Relaxed structures: F-43m BP(110) on P63mc BeO(11-20)

3 cells of BP(110) on 2 of BeO(11-20), with [001] along [0001]; the film is strained by −3.0% and −3.5% in the plane and +1.3% along its normal. The learned potential PET-MAD placed the film on the substrate, for up to three pairs of terminations. DFT then relaxed up to 6 Å on each side of the interface, with the rest of the substrate held and the rest of the film rigid, and the same atoms of each slab alone.

The strained slab of F-43m BP(110) alone (42 B and 42 P atoms), relaxed in r2SCAN+rVV10:
84
Lattice="4.3662 0 0 0 9.3139 0 0 0 34.56" pbc="T T F"
P 2.564 1.563 6.531
P 2.564 4.667 6.531
P 2.565 7.772 6.532
B 3.514 3.115 7.05
B 3.514 6.219 7.05
B 3.514 0.011 7.051
B 1.611 1.563 8.342
B 1.612 4.668 8.342
B 1.611 7.772 8.342
P 0.505 0.011 8.366
P 0.505 3.116 8.365
P 0.505 6.22 8.365
B 3.797 0.01 10.004
P 2.684 1.562 9.974
B 3.797 3.115 10.004
P 2.684 4.668 9.974
B 3.798 6.22 10.005
P 2.684 7.772 9.975
P 0.507 0.01 11.613
B 1.618 1.562 11.606
P 0.507 3.114 11.613
B 1.618 4.666 11.606
P 0.508 6.219 11.613
B 1.618 7.772 11.606
B 3.801 0.01 13.228
P 2.688 1.562 13.228
B 3.801 3.115 13.228
P 2.688 4.667 13.228
B 3.801 6.219 13.228
P 2.688 7.772 13.228
P 0.505 0.01 14.849
B 1.618 1.562 14.849
P 0.505 3.115 14.849
B 1.618 4.667 14.849
P 0.505 6.219 14.849
B 1.618 7.772 14.849
B 3.801 0.01 16.47
P 2.688 1.562 16.47
B 3.801 3.115 16.47
P 2.688 4.667 16.47
B 3.801 6.219 16.47
P 2.688 7.772 16.47
P 0.505 0.01 18.09
B 1.618 1.562 18.091
P 0.505 3.115 18.09
B 1.618 4.667 18.091
P 0.505 6.219 18.09
B 1.618 7.772 18.091
B 3.801 0.01 19.712
P 2.688 1.562 19.711
B 3.801 3.115 19.712
P 2.688 4.667 19.711
B 3.801 6.219 19.712
P 2.688 7.772 19.711
P 0.505 0.01 21.332
B 1.618 1.562 21.333
P 0.505 3.115 21.332
B 1.618 4.667 21.333
P 0.505 6.219 21.332
B 1.618 7.772 21.333
B 3.801 0.01 22.954
P 2.688 1.562 22.953
B 3.801 3.115 22.954
P 2.688 4.667 22.953
B 3.801 6.219 22.954
P 2.688 7.772 22.953
P 0.502 0.009 24.582
B 1.618 1.561 24.558
P 0.502 3.113 24.582
B 1.618 4.665 24.558
P 0.502 6.218 24.582
B 1.618 7.77 24.558
B 3.801 0.01 26.226
P 2.696 1.563 26.189
B 3.801 3.115 26.226
P 2.696 4.667 26.189
B 3.801 6.219 26.226
P 2.696 7.772 26.189
B 1.348 1.565 27.503
B 1.348 4.669 27.503
B 1.348 7.774 27.503
P 0.408 0.012 28.012
P 0.408 3.117 28.012
P 0.408 6.221 28.012
